Relaxed structures from a DFT study of interstitial C near the interface of SiO2 on the polar faces of 4H-SiC

They can include metastable forms and reference structures, such as a clean host or a free molecule. Learned potentials proposed many of the starting structures, and made any amorphous part.

A periodic cell (C92H8O63Si120, charge -2), relaxed in r2SCAN:
283
Lattice="11.0972 0 0 -0.4268 11.089 0 -0.8096 0.6209 25.9901" pbc="T T T"
C 4.052 4.621 0.479
C 4.927 1.621 0.614
C 3.169 7.623 0.625
C 7.955 1.035 0.721
C 1.877 2.372 0.746
C 0.964 5.294 0.717
C 6.148 6.85 0.685
C 8.259 9.023 0.669
C 2.31 10.551 0.746
C 10.843 0.099 0.757
C 10.002 3.047 0.774
C 7.025 3.881 0.766
C 9.17 6.056 0.818
C 0.173 8.279 0.795
C 5.302 9.806 0.763
Si 3.623 2.883 1.207
Si 2.753 5.844 1.152
Si 6.583 2.163 1.327
Si 5.725 5.118 1.276
Si 7.841 7.318 1.333
Si 4.875 8.076 1.321
Si 1.889 8.811 1.331
Si 7.028 10.312 1.255
Si 4.03 11.035 1.338
Si 1.45 0.651 1.367
Si 0.597 3.567 1.37
Si 8.727 4.306 1.384
Si -0.234 6.576 1.427
Si 9.967 9.489 1.358
Si 9.63 1.355 1.481
C 3.615 2.883 3.146
C 2.747 5.828 3.112
C 1.463 0.653 3.249
C 6.587 2.136 3.219
C 5.721 5.097 3.181
C 7.868 7.307 3.221
C 4.875 8.061 3.207
C 1.899 8.791 3.221
C 9.991 9.507 3.245
C 7.029 10.297 3.179
C 4.031 11.023 3.224
C 9.595 1.375 3.318
C 0.613 3.595 3.25
C 8.728 4.34 3.256
C -0.227 6.558 3.28
Si 6.167 0.413 3.846
Si 3.18 1.162 3.842
Si 5.304 3.37 3.826
Si 2.336 4.109 3.806
Si 7.431 5.579 3.841
Si 4.444 6.327 3.807
Si 1.493 7.055 3.839
Si 6.586 8.558 3.824
Si 0.204 1.88 3.904
Si 8.29 2.614 3.879
Si 10.441 4.828 3.88
Si 9.575 7.789 3.875
Si 3.602 9.294 3.851
Si 0.613 10.01 3.866
Si 8.719 10.737 3.884
C 6.166 0.396 5.743
C 3.181 1.149 5.749
C 5.308 3.358 5.732
C 2.34 4.102 5.723
C 7.437 5.575 5.736
C 4.451 6.321 5.717
C 1.491 7.051 5.737
C 6.587 8.544 5.728
C 3.604 9.282 5.749
C 0.196 1.874 5.783
C 8.292 2.609 5.761
C 10.438 4.827 5.76
C 9.58 7.785 5.76
C 0.617 10.007 5.763
C 8.72 10.733 5.768
Si 1.479 0.646 6.394
Si 9.574 1.373 6.379
Si 6.582 2.116 6.372
Si 3.61 2.87 6.378
Si 0.637 3.607 6.372
Si 8.722 4.339 6.364
Si 5.727 5.088 6.353
Si 2.76 5.822 6.372
Si -0.219 6.557 6.362
Si 7.861 7.306 6.356
Si 4.882 8.046 6.363
Si 1.905 8.777 6.38
Si 10.007 9.51 6.39
Si 7.011 10.258 6.389
Si 4.034 11.005 6.383
C 8.729 4.337 8.242
C 5.727 5.092 8.238
C -0.212 6.564 8.238
C 7.862 7.313 8.233
C 1.48 0.652 8.285
C 9.575 1.372 8.253
C 6.581 2.108 8.258
C 3.615 2.867 8.28
C 0.644 3.608 8.251
C 2.761 5.822 8.271
C 4.888 8.046 8.259
C 1.908 8.779 8.272
C 10.011 9.518 8.275
C 7.014 10.261 8.282
C 4.037 11.004 8.283
Si 10.038 3.087 8.848
Si 6.992 3.838 8.84
Si 9.164 6.093 8.822
Si 7.873 0.899 8.919
Si 4.884 1.635 8.943
Si 1.911 2.383 8.921
Si 4.035 4.59 8.918
Si 1.054 5.328 8.903
Si 6.163 6.811 8.888
Si 3.191 7.547 8.912
Si 0.199 8.284 8.895
Si 8.297 9.028 8.902
Si 5.31 9.765 8.924
Si 2.335 10.506 8.912
Si -0.664 11.249 8.906
C 10.05 3.074 10.708
C 6.986 3.828 10.693
C 9.167 6.095 10.669
C 7.878 0.903 10.833
C 1.913 2.393 10.825
C 4.042 4.593 10.825
C 1.057 5.324 10.81
C 6.169 6.807 10.784
C 3.198 7.551 10.815
C 0.198 8.278 10.783
C 8.299 9.027 10.794
C 5.313 9.764 10.83
C 2.336 10.51 10.8
C -0.664 11.257 10.796
C 4.884 1.636 10.873
Si 8.734 4.333 11.111
Si 1.479 0.659 11.41
Si 5.774 5.072 11.406
Si -0.252 6.541 11.393
Si 7.888 7.276 11.384
Si 1.903 8.784 11.416
Si 10.018 9.525 11.397
Si 9.588 1.404 11.463
Si 6.606 2.144 11.477
Si 3.604 2.888 11.512
Si 0.604 3.601 11.451
Si 2.769 5.829 11.457
Si 4.906 8.036 11.474
Si 7.023 10.258 11.457
Si 4.032 10.984 11.493
C 8.739 4.311 12.835
C 1.486 0.66 13.261
C 5.82 5.055 13.289
C -0.276 6.51 13.287
C 7.914 7.24 13.266
C 1.889 8.783 13.282
C 10.026 9.537 13.261
C 7.027 10.25 13.342
C 9.586 1.424 13.44
C 6.621 2.154 13.416
C 0.56 3.601 13.39
C 2.785 5.845 13.356
C 4.927 8.024 13.414
C 4.035 10.97 13.412
C 3.581 2.911 13.477
Si 7.642 5.416 13.81
Si 9.605 7.791 13.841
Si 8.359 2.855 13.907
Si 10.2 4.772 13.853
Si 1.426 7.063 13.893
Si 0.629 10.028 13.885
Si 8.735 10.742 13.95
Si 6.184 0.399 14.032
Si 3.171 1.133 13.975
Si 0.23 1.85 13.992
Si 5.349 3.393 14.01
Si 2.226 4.19 14.04
Si 4.556 6.268 13.957
Si 6.679 8.486 13.963
Si 3.57 9.207 14.031
C 8.733 4.392 15.16
H 1.249 7.166 15.332
O 9.56 7.913 15.462
O 0.683 10.203 15.522
O 6.099 0.388 15.64
O 2.964 1.028 15.6
O 0.432 1.643 15.643
O 5.489 3.597 15.642
O 1.872 4.536 15.622
O 4.767 6.091 15.579
O 7.034 8.456 15.575
O 3.34 8.969 15.633
O 8.745 10.466 15.576
Si 1.539 0.534 16.229
H 8.72 4.436 16.247
Si 8.499 8.955 16.161
Si 5.081 4.841 16.606
O 2.45 6.806 17.037
H 10.426 1.778 17.138
Si 2.285 5.205 17.057
Si 3.15 8.277 17.11
O 7.637 1.625 17.244
Si 6.454 0.467 17.253
O 3.706 4.529 17.381
O 6.547 10.044 17.618
O 4.652 8.112 17.66
O 8.917 8.846 17.693
O 6.072 5.235 17.81
O 1.197 11.5 17.811
O 10.126 1.713 18.053
O 2.17 9.133 18.056
O 1.288 4.779 18.256
Si 8.623 2.165 18.404
O 5.065 2.259 18.372
C 5.26 0.843 18.517
Si 5.718 8.973 18.54
O 8.579 3.791 18.593
O 8.998 6.42 18.75
O 6.88 7.943 19.042
Si 8.489 7.945 18.957
Si 1.608 10.379 18.951
O 2.686 2.787 19.302
Si 5.674 5.417 19.422
Si 1.621 3.918 19.603
Si 8.556 5.085 19.561
Si 4.263 2.754 19.692
H 4.898 6.614 19.698
O 4.933 9.618 19.736
O 0.2 10.028 19.703
O 8.193 1.495 19.815
O 4.795 4.227 20.045
O 2.656 10.794 20.072
O 0.274 3.24 20.152
O 7.097 5.345 20.191
Si 4.314 11.153 20.193
O 9.151 8.601 20.265
O 4.517 1.691 20.84
O 2.224 4.845 20.814
O 9.534 4.932 20.838
Si -0.934 9.743 20.806
Si 8.715 1.209 21.308
O 9.295 11.026 21.274
Si -0.648 3.725 21.382
O 9.555 2.489 21.831
O 0.995 6.819 21.811
O 4.864 10.747 21.799
Si 1.568 5.354 22.189
O -0.26 9.129 22.154
O 7.468 1.069 22.321
O 0.33 4.333 22.549
Si 0.14 7.736 22.817
Si 5.649 11.536 22.922
O 9.919 6.872 23.245
O 2.521 5.529 23.492
O 5.163 1.463 23.801
O 8.829 4.462 24.088
O 1.096 7.963 24.115
O 4.117 3.685 24.193
O 6.13 10.612 24.187
O 9.79 2.041 24.35
O 5.075 5.978 24.296
O 3.921 8.167 24.263
O 6.676 8.219 24.277
O 2.413 10.134 24.332
O 8.692 10.382 24.324
O -0.011 11.21 24.335
O 2.575 1.607 24.37
Si 9.576 5.884 24.468
Si 3.673 5.16 24.575
Si 4.067 2.176 24.698
Si 5.312 7.502 24.804
Si 2.44 8.578 24.771
Si 7.28 9.681 24.786
Si 1.492 11.32 24.89
Si 9.625 11.618 24.882
Si 8.789 3.122 25.034
O 7.433 2.141 25.309
O -0.105 5.659 25.277
O 8.526 6.742 25.364
H 0.983 3 25.641
H 6.251 4.491 25.661
H -0.653 8.851 25.69
H 4.475 10.446 25.659

A periodic cell (C92H8O63Si120, charge -1, net moment 1 μB), relaxed in r2SCAN:
283
Lattice="11.0972 0 0 -0.4268 11.089 0 -0.8096 0.6209 25.9901" pbc="T T T"
C 4.052 4.618 0.485
C 4.925 1.619 0.618
C 3.168 7.618 0.626
C 7.954 1.03 0.719
C 1.875 2.369 0.747
C 0.962 5.292 0.716
C 6.147 6.847 0.687
C 8.259 9.019 0.672
C 2.309 10.547 0.746
C 10.842 0.097 0.757
C 10.001 3.042 0.775
C 7.025 3.876 0.765
C 9.169 6.052 0.821
C 0.172 8.275 0.794
C 5.3 9.803 0.765
Si 3.62 2.88 1.21
Si 2.749 5.841 1.151
Si 6.584 2.159 1.325
Si 5.727 5.115 1.275
Si 7.841 7.313 1.334
Si 4.874 8.074 1.32
Si 1.887 8.807 1.331
Si 7.027 10.309 1.252
Si 4.028 11.031 1.339
Si 1.451 0.646 1.365
Si 0.596 3.567 1.368
Si 8.726 4.303 1.386
Si -0.235 6.573 1.426
Si 9.967 9.485 1.357
Si 9.625 1.352 1.479
C 3.615 2.882 3.146
C 2.746 5.828 3.112
C 1.463 0.653 3.248
C 6.588 2.135 3.219
C 0.613 3.594 3.25
C 5.722 5.096 3.181
C 7.868 7.306 3.222
C 4.875 8.059 3.207
C 1.899 8.79 3.222
C 9.991 9.505 3.244
C 7.029 10.298 3.178
C 4.03 11.021 3.224
C 9.596 1.373 3.317
C 8.728 4.339 3.258
C -0.227 6.556 3.28
Si 6.166 0.414 3.846
Si 3.181 1.162 3.841
Si 5.304 3.37 3.827
Si 2.337 4.109 3.806
Si 7.431 5.58 3.842
Si 4.444 6.326 3.81
Si 1.493 7.056 3.839
Si 6.587 8.557 3.826
Si 0.205 1.88 3.907
Si 8.291 2.615 3.878
Si 10.44 4.827 3.881
Si 9.575 7.789 3.876
Si 3.602 9.293 3.852
Si 0.612 10.01 3.866
Si 8.72 10.735 3.885
C 6.168 0.401 5.742
C 3.182 1.155 5.748
C 5.311 3.363 5.732
C 2.341 4.107 5.722
C 7.439 5.579 5.735
C 4.453 6.326 5.717
C 1.492 7.056 5.736
C 6.588 8.55 5.727
C 3.606 9.288 5.749
C 0.198 1.88 5.783
C 8.293 2.613 5.76
C 10.44 4.832 5.76
C 9.582 7.79 5.76
C 0.618 10.012 5.763
C 8.721 10.738 5.768
Si 1.48 0.651 6.394
Si 9.576 1.377 6.379
Si 6.583 2.12 6.371
Si 3.612 2.875 6.377
Si 0.638 3.611 6.372
Si 8.724 4.343 6.364
Si 5.728 5.093 6.353
Si 2.762 5.826 6.372
Si -0.218 6.561 6.362
Si 7.862 7.311 6.356
Si 4.883 8.05 6.363
Si 1.906 8.781 6.38
Si 10.008 9.515 6.39
Si 7.013 10.262 6.389
Si 4.036 11.01 6.383
C 8.73 4.339 8.241
C 5.728 5.093 8.237
C -0.211 6.564 8.237
C 7.863 7.314 8.232
C 1.481 0.653 8.283
C 9.576 1.373 8.252
C 6.582 2.11 8.256
C 3.615 2.869 8.278
C 0.645 3.61 8.25
C 2.762 5.824 8.27
C 4.889 8.047 8.259
C 1.909 8.781 8.27
C 10.012 9.519 8.273
C 7.015 10.263 8.281
C 4.038 11.005 8.281
Si 10.039 3.088 8.847
Si 6.993 3.84 8.84
Si 9.164 6.094 8.822
Si 7.874 0.9 8.918
Si 4.885 1.636 8.941
Si 1.913 2.384 8.92
Si 4.036 4.591 8.916
Si 1.056 5.329 8.904
Si 6.165 6.812 8.887
Si 3.191 7.549 8.912
Si 0.2 8.284 8.895
Si 8.298 9.029 8.901
Si 5.311 9.766 8.923
Si 2.335 10.507 8.912
Si -0.663 11.25 8.905
C 10.051 3.074 10.706
C 6.986 3.827 10.692
C 9.168 6.095 10.668
C 7.878 0.903 10.831
C 1.913 2.393 10.824
C 4.043 4.592 10.823
C 1.057 5.323 10.809
C 6.17 6.807 10.783
C 3.198 7.55 10.814
C 0.198 8.277 10.782
C 8.299 9.026 10.793
C 5.314 9.763 10.828
C 2.335 10.509 10.799
C -0.664 11.257 10.794
C 4.884 1.636 10.871
Si 8.734 4.333 11.11
Si 1.479 0.658 11.409
Si 5.774 5.071 11.405
Si -0.251 6.54 11.392
Si 7.889 7.275 11.384
Si 1.903 8.783 11.415
Si 10.018 9.525 11.395
Si 9.589 1.404 11.46
Si 6.607 2.144 11.472
Si 3.604 2.887 11.51
Si 0.605 3.602 11.45
Si 2.769 5.828 11.455
Si 4.907 8.036 11.472
Si 7.024 10.258 11.453
Si 4.031 10.983 11.489
C 8.74 4.312 12.833
C 1.486 0.661 13.261
C 5.82 5.055 13.289
C -0.274 6.51 13.286
C 7.915 7.24 13.267
C 1.89 8.783 13.282
C 10.027 9.538 13.259
C 7.029 10.25 13.341
C 9.587 1.425 13.437
C 6.622 2.154 13.412
C 0.561 3.602 13.39
C 2.787 5.845 13.355
C 4.929 8.025 13.414
C 4.035 10.97 13.408
C 3.582 2.911 13.475
Si 7.643 5.416 13.81
Si 9.608 7.791 13.837
Si 8.361 2.856 13.902
Si 10.201 4.772 13.852
Si 1.427 7.062 13.892
Si 0.629 10.028 13.882
Si 8.738 10.744 13.946
Si 6.183 0.4 14.014
Si 3.172 1.133 13.972
Si 0.23 1.853 13.99
Si 5.349 3.393 14.006
Si 2.228 4.19 14.038
Si 4.556 6.268 13.954
Si 6.681 8.487 13.964
Si 3.571 9.207 14.028
C 8.733 4.391 15.159
H 1.252 7.163 15.333
O 9.568 7.912 15.459
O 0.68 10.203 15.521
O 6.092 0.389 15.63
O 2.968 1.023 15.6
O 0.432 1.647 15.643
O 5.488 3.594 15.64
O 1.881 4.534 15.623
O 4.766 6.094 15.579
O 7.038 8.463 15.579
O 3.346 8.972 15.633
O 8.745 10.469 15.574
Si 1.536 0.535 16.221
H 8.721 4.436 16.246
Si 8.51 8.954 16.154
Si 5.082 4.843 16.598
O 2.461 6.802 17.043
Si 2.292 5.2 17.058
Si 3.15 8.275 17.105
Si 6.486 0.471 17.214
H 10.443 1.795 17.158
O 7.634 1.643 17.256
O 3.714 4.524 17.387
O 6.554 10.065 17.631
O 4.651 8.138 17.671
O 8.918 8.85 17.69
O 6.082 5.229 17.801
O 1.2 11.504 17.806
O 2.17 9.135 18.05
O 10.126 1.697 18.065
O 4.993 2.213 18.348
O 1.294 4.776 18.258
Si 8.633 2.167 18.419
C 5.267 0.862 18.502
Si 5.731 8.978 18.545
O 8.586 3.787 18.617
O 9.004 6.421 18.75
Si 1.596 10.377 18.939
O 6.886 7.946 19.039
Si 8.498 7.947 18.954
O 2.669 2.782 19.333
Si 5.68 5.417 19.409
Si 1.607 3.927 19.614
Si 8.559 5.095 19.572
Si 4.242 2.753 19.701
H 4.883 6.602 19.68
O 4.968 9.644 19.749
O 0.205 10.032 19.712
O 8.17 1.473 19.811
O 4.819 4.207 20.025
O 2.67 10.811 20.034
O 0.256 3.254 20.154
O 7.094 5.358 20.188
Si 4.31 11.141 20.229
O 9.152 8.607 20.263
O 4.548 1.685 20.832
O 2.224 4.845 20.824
Si -0.934 9.745 20.812
O 9.527 4.949 20.857
Si 8.706 1.203 21.308
O 9.298 11.032 21.275
Si -0.661 3.733 21.391
O 9.53 2.497 21.82
O 0.988 6.817 21.815
O 4.835 10.741 21.827
Si 1.562 5.354 22.199
O -0.262 9.129 22.158
O 7.455 1.049 22.314
O 0.325 4.33 22.557
Si 0.135 7.735 22.822
Si 5.643 11.529 22.94
O 9.913 6.873 23.249
O 2.515 5.53 23.5
O 5.164 1.467 23.808
O 8.826 4.458 24.089
O 1.092 7.962 24.118
O 4.107 3.683 24.196
O 6.126 10.607 24.2
O 9.789 2.037 24.344
O 5.073 5.973 24.3
O 3.92 8.162 24.263
O 6.676 8.215 24.278
O 2.414 10.129 24.333
O 8.689 10.379 24.326
O -0.012 11.206 24.335
O 2.574 1.601 24.371
Si 9.571 5.881 24.469
Si 3.67 5.159 24.578
Si 4.063 2.175 24.702
Si 5.311 7.498 24.804
Si 2.439 8.573 24.77
Si 7.281 9.674 24.79
Si 1.491 11.315 24.888
Si 9.624 11.615 24.88
Si 8.79 3.117 25.033
O 7.436 2.132 25.31
O -0.109 5.656 25.277
O 8.52 6.735 25.367
H 0.982 2.997 25.643
H 6.251 4.487 25.661
H -0.654 8.848 25.69
H 4.472 10.441 25.66

A periodic cell (C92H8O63Si120, charge -1, net moment 1 μB), relaxed in r2SCAN:
283
Lattice="11.0972 0 0 -0.4268 11.089 0 -0.8096 0.6209 25.9901" pbc="T T T"
C 4.055 4.636 0.509
C 3.169 7.626 0.63
C 7.957 1.038 0.727
C 4.913 1.64 0.656
C 0.968 5.301 0.724
C 6.151 6.861 0.698
C 8.264 9.029 0.679
C 10.846 0.108 0.759
C 1.88 2.381 0.758
C 10.01 3.05 0.783
C 7.028 3.886 0.77
C 9.176 6.063 0.817
C 0.176 8.286 0.799
C 5.302 9.817 0.772
C 2.312 10.556 0.755
Si 3.618 2.9 1.235
Si 2.751 5.853 1.166
Si 6.586 2.17 1.334
Si 5.732 5.127 1.286
Si 7.847 7.322 1.338
Si 4.875 8.086 1.325
Si 1.891 8.816 1.337
Si 7.03 10.319 1.259
Si 1.455 0.658 1.371
Si 0.601 3.578 1.378
Si 8.732 4.312 1.385
Si -0.231 6.582 1.43
Si 9.973 9.496 1.362
Si 4.028 11.043 1.353
Si 9.629 1.362 1.487
C 2.748 5.839 3.124
C 6.592 2.144 3.226
C 3.615 2.895 3.164
C 5.727 5.106 3.19
C 7.873 7.315 3.225
C 4.877 8.068 3.212
C 1.902 8.799 3.227
C 9.996 9.514 3.249
C 7.032 10.306 3.184
C 4.032 11.029 3.236
C 1.466 0.662 3.254
C 9.6 1.382 3.324
C 0.617 3.604 3.258
C 8.733 4.349 3.258
C -0.223 6.566 3.284
Si 5.308 3.38 3.835
Si 2.339 4.121 3.818
Si 7.436 5.589 3.846
Si 4.447 6.335 3.817
Si 1.496 7.066 3.846
Si 6.59 8.565 3.829
Si 6.169 0.422 3.852
Si 3.183 1.172 3.851
Si 0.209 1.889 3.913
Si 8.296 2.625 3.882
Si 10.443 4.837 3.885
Si 9.579 7.798 3.88
Si 3.605 9.301 3.859
Si 0.616 10.02 3.871
Si 8.724 10.744 3.889
C 6.171 0.408 5.747
C 5.314 3.371 5.737
C 2.344 4.117 5.731
C 7.443 5.587 5.738
C 4.455 6.334 5.723
C 1.495 7.065 5.743
C 6.591 8.556 5.73
C 3.185 1.163 5.755
C 0.202 1.888 5.789
C 8.297 2.622 5.763
C 10.444 4.84 5.764
C 9.585 7.798 5.763
C 3.608 9.294 5.755
C 0.622 10.02 5.767
C 8.725 10.745 5.771
Si 1.484 0.659 6.399
Si 9.58 1.386 6.38
Si 6.586 2.128 6.373
Si 3.615 2.883 6.383
Si 0.641 3.619 6.377
Si 8.729 4.351 6.367
Si 5.731 5.102 6.356
Si 2.764 5.835 6.379
Si -0.215 6.569 6.367
Si 7.866 7.317 6.357
Si 4.886 8.057 6.367
Si 1.909 8.789 6.386
Si 10.012 9.522 6.392
Si 7.016 10.268 6.39
Si 4.039 11.016 6.386
C 8.735 4.346 8.242
C 5.73 5.101 8.239
C -0.208 6.571 8.242
C 7.866 7.319 8.232
C 1.484 0.659 8.288
C 9.581 1.381 8.251
C 6.584 2.116 8.255
C 3.618 2.875 8.281
C 0.648 3.618 8.254
C 2.764 5.831 8.277
C 4.891 8.053 8.263
C 1.912 8.787 8.277
C 10.016 9.524 8.274
C 7.017 10.268 8.281
C 4.039 11.01 8.283
Si 10.043 3.095 8.848
Si 6.997 3.847 8.836
Si 9.167 6.102 8.825
Si 7.878 0.906 8.911
Si 4.886 1.64 8.94
Si 1.914 2.391 8.923
Si 4.038 4.598 8.919
Si 1.058 5.335 8.912
Si 6.168 6.82 8.89
Si 3.194 7.554 8.919
Si 0.203 8.289 8.9
Si 8.302 9.032 8.897
Si 5.311 9.772 8.923
Si 2.338 10.512 8.918
Si -0.66 11.254 8.904
C 10.057 3.081 10.707
C 6.991 3.835 10.684
C 9.17 6.104 10.672
C 7.883 0.907 10.816
C 1.914 2.397 10.826
C 4.044 4.596 10.823
C 1.06 5.329 10.819
C 6.172 6.815 10.786
C 3.201 7.553 10.824
C 0.202 8.281 10.787
C 8.305 9.026 10.786
C 5.314 9.769 10.828
C 2.336 10.511 10.806
C -0.663 11.26 10.791
C 4.885 1.636 10.868
Si 8.739 4.34 11.105
Si 1.476 0.662 11.408
Si 9.59 1.41 11.449
Si 6.612 2.15 11.449
Si 5.778 5.077 11.396
Si -0.249 6.546 11.402
Si 7.889 7.282 11.39
Si 1.905 8.784 11.426
Si 10.021 9.527 11.393
Si 7.032 10.259 11.431
Si 3.607 2.888 11.505
Si 0.61 3.608 11.461
Si 2.773 5.83 11.467
Si 4.908 8.044 11.477
Si 4.03 10.984 11.497
C 8.747 4.322 12.828
C 1.478 0.663 13.257
C 5.825 5.058 13.272
C -0.274 6.516 13.3
C 7.912 7.25 13.283
C 1.887 8.779 13.295
C 10.027 9.54 13.257
C 7.041 10.25 13.304
C 9.586 1.434 13.417
C 6.628 2.159 13.372
C 0.572 3.609 13.41
C 2.793 5.842 13.371
C 4.929 8.035 13.42
C 4.032 10.968 13.434
C 3.59 2.907 13.458
Si 7.643 5.418 13.806
Si 9.607 7.798 13.848
Si 8.361 2.861 13.882
Si 10.203 4.776 13.859
Si 1.43 7.056 13.913
Si 0.627 10.03 13.882
Si 8.741 10.756 13.925
Si 6.209 0.402 13.953
Si 3.156 1.141 13.968
Si 0.222 1.857 13.991
Si 5.357 3.39 13.971
Si 4.569 6.274 13.951
Si 6.678 8.506 13.969
Si 2.253 4.179 14.061
Si 3.56 9.19 14.062
C 8.726 4.387 15.153
H 1.262 7.126 15.359
O 9.559 7.931 15.474
O 0.673 10.201 15.52
O 2.893 1.072 15.586
O 0.38 1.639 15.645
O 5.528 3.577 15.598
O 4.833 6.114 15.565
O 7.021 8.542 15.595
O 8.755 10.503 15.555
O 5.858 11.459 15.561
O 1.995 4.455 15.669
O 3.303 8.886 15.658
Si 8.515 8.995 16.142
Si 1.486 0.537 16.236
H 8.704 4.426 16.239
Si 5.208 4.858 16.555
Si 6.431 0.615 17.147
H 10.409 1.791 17.143
Si 2.42 5.086 17.126
O 2.477 6.704 17.098
Si 3.06 8.228 17.153
O 7.464 1.823 17.363
O 3.895 4.521 17.41
C 4.663 0.908 17.645
O 6.311 5.244 17.657
O 8.838 8.95 17.696
O 3.611 10.968 17.67
O 4.545 8.194 17.79
O 6.37 10.274 17.836
O 1.084 11.473 17.827
O 10.013 1.557 17.992
O 1.967 8.999 18.074
O 1.516 4.516 18.334
Si 8.621 2.215 18.432
O 8.771 3.831 18.532
Si 5.661 9.016 18.611
O 9.075 6.515 18.714
Si 8.452 7.995 18.941
Si 1.503 10.312 18.928
O 6.837 7.971 18.989
Si 5.924 5.039 19.276
O 5.554 3.502 19.463
Si 8.751 5.131 19.504
O 3.089 2.681 19.568
Si 1.912 3.727 19.725
H 4.887 5.985 19.693
O 0.104 10.047 19.716
O 8.181 1.534 19.824
O 5.111 1.087 19.854
O 4.986 9.538 19.967
O 7.282 5.33 20.131
O 2.567 10.611 20.136
O 0.53 3.044 20.261
O 9.038 8.66 20.281
Si 4.56 2.604 20.491
Si 4.148 10.807 20.511
O 9.819 4.924 20.69
Si 10.089 9.758 20.837
O 2.36 4.83 20.87
Si 8.684 1.245 21.32
Si -0.5 3.663 21.343
O 9.253 11.053 21.336
O 9.536 2.544 21.793
O 1.025 6.807 21.805
O -0.299 9.1 22.144
O 4.53 10.829 22.098
Si 1.626 5.35 22.199
O 7.373 1.038 22.265
O 0.404 4.306 22.554
Si 0.148 7.714 22.8
Si 5.608 11.594 23.032
O 9.933 6.839 23.229
O 2.524 5.589 23.534
O 5.231 1.523 23.976
O 8.833 4.463 24.103
O 1.091 7.975 24.104
O 4.072 3.706 24.236
O 6.141 10.604 24.201
O 9.8 2.041 24.332
O 5.084 5.981 24.324
O 3.927 8.172 24.27
O 6.684 8.22 24.288
O 2.417 10.131 24.343
O 8.698 10.386 24.331
O -0.004 11.208 24.341
O 2.587 1.598 24.38
Si 9.587 5.881 24.471
Si 3.668 5.188 24.603
Si 4.043 2.213 24.759
Si 5.317 7.507 24.816
Si 2.438 8.572 24.77
Si 7.295 9.675 24.8
Si 1.498 11.316 24.899
Si 9.633 11.623 24.883
Si 8.81 3.121 25.041
O 7.473 2.122 25.323
O -0.095 5.661 25.286
O 8.546 6.756 25.365
H 0.994 3.014 25.653
H 6.251 4.496 25.666
H -0.647 8.856 25.694
H 4.467 10.455 25.669
